Relaxed structures: amorphous Fe60Co20B15Ta5

A learned potential made each cell by melting and quenching, and DFT then relaxed it at 0 K.

A cell of the glass, with its volume free (15 B, 20 Co, 60 Fe and 5 Ta atoms), relaxed in r2SCAN:
100
Lattice="10.3302 0 0 0 10.3302 0 0 0 10.3302" pbc="T T T"
B 1.175 0.21 0.042
Fe 9.402 4.573 0.405
Fe 5.825 8.1 0.524
Co 9.709 1.155 0.586
B 4.138 6.504 0.55
Co 3.109 0.354 0.688
Fe 5.206 4.131 0.82
Fe 7.77 2.66 1.03
Fe 7.45 0.099 1.217
Fe 1.205 4.866 1.195
Co 1.557 8.869 1.227
B 4.674 9.692 1.261
Fe 7.505 5.431 1.396
Fe 5.309 1.391 1.596
Fe 9.957 6.91 1.604
Fe 3.611 7.995 1.85
Fe 7.806 8.038 1.837
Co 3.245 5.364 1.946
Fe 1.205 0.776 2.108
B 1.712 6.876 2.149
Ta 3.145 2.67 2.168
Fe 9.654 9.588 2.185
Co 0.509 3.002 2.339
Ta 5.534 6.355 2.529
Co 8.991 1.671 2.812
Fe 5.813 9.204 2.823
B 6.971 1.324 2.861
Fe 6.436 3.362 2.875
Fe 8.863 4.207 3.02
B 8.317 6.372 3.123
Ta 3.429 10.061 3.422
Fe 1.2 8.522 3.501
Fe 4.492 4.27 3.779
Fe 3.023 6.751 3.801
Fe 7.73 9.941 3.792
Ta 0.321 5.78 3.885
Co 9.211 8.053 4.048
B 4.684 8.023 4.054
Fe 5.356 1.489 4.181
Fe 2.168 4.213 4.233
Fe 1.767 1.518 4.278
Fe 7.129 5.128 4.351
Fe 6.846 7.529 4.373
Fe 9.993 0.341 4.466
Fe 10.309 2.957 4.757
Fe 7.744 2.059 4.854
Co 3.611 2.56 5.25
Fe 4.907 6.103 5.249
B 1.677 9.685 5.275
Fe 5.557 9.698 5.323
B 2.468 6.098 5.581
B 8.08 0.019 5.733
Co 1.048 7.539 5.657
Fe 3.366 8.186 5.68
Fe 5.877 3.538 5.77
Fe 8.67 4.187 5.857
Fe 9.14 6.598 5.923
B 1.722 3.122 5.978
Fe 3.388 0.411 6.067
B 5.621 7.804 6.244
Co 7.586 8.505 6.231
Co 0.897 5.088 6.424
Fe 9.984 9.276 6.364
Fe 1.145 1.069 6.54
Fe 3.518 4.549 6.556
Co 9.046 1.263 6.901
Fe 6.879 5.705 6.997
Co 6.743 0.399 7.266
Co 0.098 3.106 7.332
Co 4.814 1.807 7.384
Co 1.841 9.06 7.437
Fe 7.457 2.95 7.507
Fe 4.499 9.222 7.478
Co 4.645 6.569 7.598
Fe 2.391 6.702 7.733
B 8.292 7.191 7.684
Fe 2.603 2.806 7.896
Fe 9.132 5.22 8.135
Fe 0.11 7.299 8.07
Fe 5.201 4.099 8.241
Co 8.663 9.116 8.249
Fe 6.423 8.107 8.338
Co 0.225 0.54 8.642
Fe 2.73 0.48 8.713
Fe 1.033 4.756 8.933
Fe 9.23 2.804 9.218
Fe 8.103 0.695 9.267
Ta 5.409 0.047 9.515
Co 6.343 2.293 9.539
Fe 7.314 4.417 9.513
Fe 3.354 5.046 9.538
Fe 5.713 6.113 9.645
Fe 3.716 8.255 9.568
Fe 8.165 6.912 9.75
Fe 3.949 2.41 9.885
B 10.205 6.312 9.911
B 7.551 8.981 10.026
Fe 10.024 8.777 10.129
Fe 1.399 2.478 10.188
Fe 1.872 6.862 10.318

A cell of the glass, with its volume free (15 B, 20 Co, 60 Fe and 5 Ta atoms), relaxed in r2SCAN:
100
Lattice="10.3535 0 0 0 10.3535 0 0 0 10.3535" pbc="T T T"
Fe 4.301 0.357 0.111
Fe 0.581 2.809 0.19
Co 1.929 0.318 0.292
Fe 2.915 4.394 0.296
B 0.606 4.939 0.311
Fe 6.938 0.916 0.442
Fe 8.548 8.274 0.408
Fe 0.865 8.503 0.4
Co 1.864 6.485 0.483
Co 9.029 4.28 0.604
Fe 4.651 6.679 0.63
Fe 9.799 0.298 0.728
B 7.29 3.101 0.83
Fe 5.273 4.354 1.097
Fe 3.064 2.277 1.491
Fe 9.648 6.36 1.578
Co 3.08 8.629 1.602
Fe 6.822 7.306 1.855
B 9.838 8.867 1.924
Fe 5.459 9.677 1.86
Co 0.942 1.717 2.247
Fe 8.772 2.371 2.165
Fe 7.323 4.784 2.195
Ta 5.769 2.097 2.319
Fe 1.033 4.357 2.268
Fe 7.834 10.16 2.33
Fe 2.897 6.261 2.593
Fe 1.21 9.786 2.588
B 9.326 4.372 2.729
B 5.221 5.71 2.68
Co 3.432 0.351 2.865
Co 3.584 4.087 2.866
Co 0.946 7.484 2.891
Fe 4.666 7.699 3.045
Fe 8.732 8.081 3.348
Co 9.681 0.471 3.509
B 2.005 2.827 3.581
Fe 6.551 8.812 3.838
Fe 5.674 4.041 3.923
Co 5.52 0.428 4.128
Fe 10.308 2.972 4.122
Fe 6.783 6.397 4.109
Fe 2.71 8.605 4.299
Fe 7.989 4.199 4.389
Ta 9.775 5.984 4.374
Fe 7.683 1.961 4.484
Co 1.714 0.817 4.563
Fe 1.896 4.721 4.623
Fe 4.209 5.845 4.719
Ta 3.962 2.441 4.782
Fe 0.083 8.885 4.869
Co 8.024 10.185 5.079
Fe 4.998 8.041 5.395
B 6.332 5.078 5.533
Co 1.708 6.943 5.564
Fe 7.901 7.904 5.679
Fe 10.099 1.097 5.811
B 6.169 9.578 5.811
Fe 3.724 10.246 5.772
B 4.895 4.283 6.057
Fe 5.976 1.215 6.294
Fe 9.349 3.426 6.259
Co 8.061 5.649 6.374
Ta 1.734 2.647 6.639
Co 0.426 5.155 6.68
Fe 1.449 9.589 6.742
Fe 6.773 3.472 6.754
Fe 3.045 5.051 6.761
Co 9.946 7.341 6.806
Co 5.528 6.284 6.994
Fe 3.393 7.858 7.036
Co 9.255 9.621 6.962
B 7.253 9.988 7.137
Fe 4.366 2.72 7.342
Fe 8.324 1.628 7.427
Fe 5.439 9.126 7.796
Fe 3.433 0.312 8.145
B 7.104 5.192 8.132
B 10.347 2.751 8.275
Fe 1.441 7.29 8.251
Ta 7.637 7.509 8.251
Fe 8.978 4.416 8.464
Co 0.389 0.747 8.574
Fe 6.088 1.058 8.597
B 3.272 3.968 8.591
Fe 1.265 4.608 8.752
Fe 3.308 6.143 8.899
B 5.133 7.243 8.865
Co 10.036 8.788 8.868
B 1.699 9.442 8.903
Fe 5.188 4.932 8.973
Fe 8.069 10.081 9.092
Fe 2.324 2.176 9.185
Fe 6.891 3.37 9.245
Fe 9.922 6.429 9.507
Fe 3.468 8.532 9.619
Fe 8.78 2.073 9.786
Fe 4.644 2.652 9.777
Fe 7.31 5.906 10.236
Fe 6.127 8.672 10.176

A cell of the glass, with its volume free (15 B, 20 Co, 60 Fe and 5 Ta atoms), relaxed in r2SCAN:
100
Lattice="10.3385 0 0 0 10.3385 0 0 0 10.3385" pbc="T T T"
Fe 7.575 6.319 0.059
Ta 3.536 7.677 0.132
B 8.961 3.021 0.191
Fe 3.108 5.222 0.429
Co 3.187 2.012 0.544
Fe 6.951 10.286 0.523
Co 9.39 9.716 0.552
Fe 5.005 3.895 0.879
B 7.617 8.317 0.878
Fe 9.587 7.404 1.054
Fe 6.963 2.659 1.36
Fe 5.122 1.054 1.484
Co 5.321 6.335 1.491
Co 0.076 3.339 1.691
Co 3.235 9.758 1.663
Ta 8.974 1.324 1.838
Co 0.977 5.59 1.787
Fe 1.286 0.745 1.931
Fe 8.504 4.765 1.878
Fe 5.571 8.848 1.86
Fe 2.235 3.18 2.338
Fe 1.625 7.94 2.262
B 3.264 1.238 2.563
Fe 7.412 6.885 2.553
Fe 8.02 9.216 2.706
Ta 3.402 5.375 2.94
Co 4.635 2.71 3.018
Fe 6.247 4.569 2.951
Fe 10.267 9.519 3.241
Fe 6.733 0.852 3.336
Co 9.925 7.04 3.363
Fe 3.859 7.918 3.461
Co 8.363 3.096 3.661
Fe 10.32 4.596 3.69
Fe 4.538 0.015 3.785
B 1.477 6.294 3.927
Co 2.192 9.984 3.922
B 8.82 0.589 3.969
Fe 0.231 1.976 4.067
B 6.396 2.808 4.053
Co 5.449 6.23 4.348
Fe 6.337 8.426 4.314
Fe 2.671 1.9 4.409
Co 8.209 5.67 4.434
Fe 1.884 4.103 4.913
B 7.741 9.921 4.88
Fe 4.49 4.05 5.043
Fe 1.077 8.25 5.138
Fe 8.577 7.966 5.193
Fe 7.778 1.67 5.486
Fe 5.309 1.864 5.454
B 3.728 0.587 5.638
Fe 6.886 4.222 5.565
Co 9.924 10.313 5.624
Fe 0.133 6.099 5.677
B 6.886 6.591 5.739
Ta 3.022 6.408 5.76
B 5.207 7.629 5.887
Fe 3.492 8.924 5.885
Fe 9.499 3.842 5.965
Fe 5.799 9.927 6.037
Fe 1.83 0.133 6.429
Co 0.724 2.128 6.401
Co 3.193 2.54 6.585
Fe 5.337 5.796 6.92
B 3.724 4.486 7.008
B 9.312 1.566 7.147
Co 8.102 10.226 7.094
Co 6.904 8.013 7.166
B 6.349 1.341 7.291
Fe 1.661 4.139 7.303
Fe 9.756 8.125 7.265
Fe 7.723 2.815 7.534
Fe 5.519 3.443 7.479
Fe 4.342 0.835 7.642
Ta 8.008 5.676 7.714
Fe 1.692 7.742 7.795
Fe 4.468 8.054 7.896
Fe 0.24 5.731 8.016
Fe 0.05 0.091 8.346
Co 2.952 5.839 8.428
Fe 9.865 3.212 8.472
Fe 2.65 9.721 8.502
Co 6.305 10.003 8.523
Fe 2.003 1.767 8.557
Fe 3.699 3.484 8.97
B 9.497 6.978 9.24
Fe 8.308 8.661 9.15
Fe 8.293 1.26 9.313
Fe 5.338 5.624 9.315
Fe 5.726 1.925 9.518
Fe 7.323 3.91 9.644
Fe 1.38 3.975 9.849
Fe 6.021 8.023 9.822
Co 1.201 6.63 10.046
Fe 4.432 10.048 9.959
Fe 9.601 5.052 10.124
B 2.203 0.392 10.279
Fe 0.382 1.622 10.27
Fe 1.106 8.992 10.31

A cell of the glass, with its volume free (15 B, 20 Co, 60 Fe and 5 Ta atoms), relaxed in r2SCAN:
100
Lattice="10.3352 0 0 0 10.3352 0 0 0 10.3352" pbc="T T T"
Co 0.543 7.582 0.054
Fe 3.657 3.515 0.17
Fe 8.214 7.746 0.157
B 7.764 3.899 0.313
Fe 2.19 9.954 0.38
Fe 9.703 5.28 0.498
Co 1.897 1.925 0.711
Fe 9.529 2.632 0.833
Co 7.019 1.904 0.944
Fe 5.727 6.891 1.095
Co 5.997 9.249 1.085
Fe 8.237 10.276 1.083
Fe 5.761 4.079 1.201
B 9.77 8.852 1.175
Ta 4.519 1.044 1.322
Fe 0.219 0.494 1.5
Fe 1.448 4.06 1.467
Co 7.7 5.805 1.605
Fe 3.695 8.646 1.814
Co 1.363 6.355 1.996
Ta 3.729 5.567 2.097
Co 9.516 7.115 2.344
Fe 7.894 3.697 2.372
Fe 1.204 8.721 2.431
Fe 3.313 2.837 2.527
Fe 7.262 7.995 2.898
Fe 2.496 0.352 2.978
Co 0.993 2.327 3.023
Fe 9.982 4.498 2.989
Co 7.032 0.333 3.068
Fe 8.975 1.684 3.148
Fe 9.242 9.336 3.197
Fe 5.984 2.458 3.266
Co 5.073 7.523 3.36
B 0.417 0.329 3.534
Fe 6.097 5.124 3.47
Fe 4.894 9.878 3.564
B 4.284 3.954 3.838
Fe 1.972 4.746 3.868
Fe 2.702 7.443 3.922
Fe 8.291 5.805 4.106
Fe 0.407 6.874 4.428
Fe 4.003 1.568 4.516
B 10.065 2.901 4.598
Fe 7.977 3.415 4.818
Fe 0.962 9.255 4.953
Co 9.09 0.396 5.12
Co 6.779 9.268 5.074
Fe 1.101 1.325 5.195
Fe 8.774 8.038 5.211
Ta 4.307 5.798 5.296
Co 6.622 6.925 5.288
Co 10.076 4.758 5.393
Fe 6.772 1.242 5.514
Co 3.006 3.377 5.466
Fe 5.434 3.417 5.476
Fe 4.347 8.396 5.509
B 4.93 0.061 5.581
B 6.746 4.932 5.621
B 1.041 3.38 5.731
Fe 1.917 5.693 6.069
B 2.244 7.855 6.134
Fe 9.515 2.457 6.739
B 10.317 6.231 6.745
Ta 2.865 10.149 6.668
Fe 8.385 5.313 6.883
B 5.533 7.46 6.924
Fe 0.025 8.331 6.986
Fe 4.784 1.664 7.119
Fe 1.933 2.248 7.228
Fe 7.036 3.248 7.189
Co 8.281 10.023 7.185
Co 0.25 0.322 7.277
Fe 5.678 9.577 7.312
Fe 7.52 7.636 7.44
Fe 5.859 5.516 7.45
B 6.822 1.072 7.665
Fe 3.712 7.421 7.718
Ta 3.592 4.267 7.785
Fe 0.647 4.367 7.81
Fe 1.532 6.771 8.148
B 8.877 8.525 8.546
Co 1.806 9.114 8.645
Fe 9.517 6.498 8.677
Fe 8.906 3.816 8.894
Fe 3.242 1.43 9.069
Fe 8.237 1.557 9.129
Fe 0.45 1.734 9.166
B 2.009 3.226 9.164
Co 5.751 7.63 9.154
Fe 7.16 9.666 9.245
Fe 6.034 3.45 9.275
Co 5.649 1.156 9.358
Fe 4.281 9.487 9.449
Fe 7.214 5.63 9.511
Fe 9.945 9.781 9.585
Fe 4.597 5.608 9.719
B 0.496 3.744 9.888
Fe 1.939 5.327 9.928
Fe 3.036 7.455 10.22
